Relaxed crystal structures

EuMg2N2 (P-3m1), relaxed in PBE:
{"group": "P-3m1", "cell": {"a": 3.593, "c": 6.317}, "sites": [["Eu", "1a", 0, 0, 0], ["Mg", "2d", "1/3", "2/3", 0.3644], ["N", "2d", "1/3", "2/3", 0.7245]]}

MgCrN2 (I-42d), relaxed in PBE:
{"group": "I-42d", "cell": {"a": 4.604, "c": 8.917}, "sites": [["Mg", "4a", 0, 0, 0], ["Cr", "4b", 0, 0, 0.5], ["N", "8d", 0.2966, 0.25, 0.125]]}

Mg2MnN3 (Cmc21), relaxed in PBE:
{"group": "Cmc2_1", "cell": {"a": 9.933, "b": 5.775, "c": 5.011}, "sites": [["Mg", "8b", 0.1632, 0.3289, 0.987], ["Mn", "4a", 0, 0.166, 0.4922], ["N", "8b", 0.1477, 0.3157, 0.4122], ["N", "4a", 0, 0.1261, 0.856]]}

MgMnN2 (Fd-3m), relaxed in PBE:
{"group": "Fd-3m", "origin": 2, "cell": {"a": 8.374}, "sites": [["Mg", "16c", 0, 0, 0], ["Mn", "16d", 0.5, 0.5, 0.5], ["N", "32e", 0.2588, 0.2588, 0.2588]]}

LiMg2MnO4 (C2/m), relaxed in PBE:
{"group": "C2/m", "cell": {"a": 10.186, "b": 5.983, "c": 5.974, "beta": 125.94}, "sites": [["Mn", "2a", 0, 0, 0], ["Mn", "2d", 0, 0.5, 0.5], ["Mg", "2b", 0, 0.5, 0], ["Mg", "2c", 0, 0, 0.5], ["Li", "4e", 0.25, 0.25, 0], ["Mg", "4f", 0.25, 0.25, 0.5], ["O", "4i", 0.2408, 0, 0.2451], ["O", "4i", 0.25, 0, 0.7351], ["O", "8j", 1.0002, 0.2571, 0.7431]]}

Mg5NiMnO8 (Immm), relaxed in PBE:
{"group": "Immm", "cell": {"a": 5.86, "b": 5.845, "c": 8.549}, "sites": [["Mn", "2a", 0, 0, 0], ["Ni", "2c", 0.5, 0.5, 0], ["Mg", "2d", 0.5, 0, 0.5], ["Mg", "8k", 0.25, 0.25, 0.25], ["O", "8n", 0.2337, 0.2427, 0], ["O", "4i", 0, 0, 0.2381], ["O", "4j", 0.5, 0, 0.2653]]}

Mg3CrS4 (Pm-3m), relaxed in PBE:
{"group": "Pm-3m", "cell": {"a": 5.186}, "sites": [["Mg", "3c", 0, 0.5, 0.5], ["Cr", "1a", 0, 0, 0], ["S", "1b", 0.5, 0.5, 0.5], ["S", "3d", 0.5, 0, 0]]}

Mg6MnVS8 (Fm-3m), relaxed in PBE:
{"group": "Fm-3m", "cell": {"a": 10.384}, "sites": [["V", "4a", 0, 0, 0], ["Mn", "4b", 0.5, 0.5, 0.5], ["Mg", "24d", 0, 0.25, 0.25], ["S", "8c", 0.25, 0.25, 0.25], ["S", "24e", 0.2477, 0, 0]]}
